Relaxed surfaces of La2Pt5B2 (P4/mmm)

Miller indices refer to the conventional cell with roughly a = 4.0 Å, c = 9.4 Å. A slab's termination, or an adsorbate's site, needn't be the most stable one. Unless it was free, the lattice is the bulk crystal's, which may come from another functional.

A (112) slab (10 B, 10 La and 25 Pt atoms), relaxed in r2SCAN with the first 17 atoms held:
45
Lattice="5.6683 0 0 0 11.1957 0 0 0 27.0847" pbc="T T F"
B 2.834 11.164 11.932
La 0 1.293 12.71
Pt 1.417 4.096 12.713
Pt 4.251 4.096 12.713
Pt 0 6.891 12.71
La 2.834 6.891 12.71
Pt 1.417 9.686 12.708
Pt 4.251 9.686 12.708
B 2.834 2.618 13.488
B 0 9.729 14.377
Pt 1.417 2.661 15.157
Pt 4.251 2.661 15.157
La 0 5.456 15.154
Pt 2.834 5.456 15.154
Pt 1.417 8.251 15.152
Pt 4.251 8.251 15.152
La 2.834 11.054 15.154
La 0 4.68 7.457
La 2.834 10.455 7.498
Pt 1.415 7.548 7.715
Pt 4.254 7.548 7.715
Pt 1.435 2.045 7.752
Pt 4.234 2.045 7.752
Pt 0 9.983 7.935
B 0 0.803 8.621
B 2.834 6.947 9.173
Pt 1.449 5.396 9.91
Pt 4.22 5.396 9.91
La 2.834 2.711 10.222
La 0 8.23 10.187
Pt 2.834 8.758 10.277
Pt 1.382 11.17 10.25
Pt 4.287 11.17 10.25
B 0 5.206 11.437
B 0 1.478 16.276
B 2.834 8.678 16.897
Pt 1.476 6.668 17.502
Pt 4.192 6.668 17.502
Pt 1.449 0.685 17.645
Pt 4.219 0.685 17.645
Pt 0 3.277 17.664
B 2.834 10.23 17.685
La 0 9.255 17.821
La 2.834 3.814 17.929
B 0 5.294 18.038

A (001) slab (4 B, 4 La and 10 Pt atoms), relaxed in r2SCAN with the first 8 atoms held:
18
Lattice="4.0081 0 0 0 4.0081 0 0 0 32.5402" pbc="T T F"
Pt 2.004 0 12.656
Pt 0 2.004 12.656
La 0 0 15.065
Pt 2.004 2.004 15.065
Pt 2.004 0 17.475
Pt 0 2.004 17.475
B 2.004 2.004 18.356
La 0 0 19.893
Pt 2.004 0 7.887
Pt 0 2.004 7.887
B 2.004 2.004 8.541
La 0 0 10.171
B 2.004 2.004 11.748
B 2.004 2.004 21.453
Pt 2.004 0 22.295
Pt 0 2.004 22.295
Pt 2.004 2.004 24.432
La 0 0 24.937
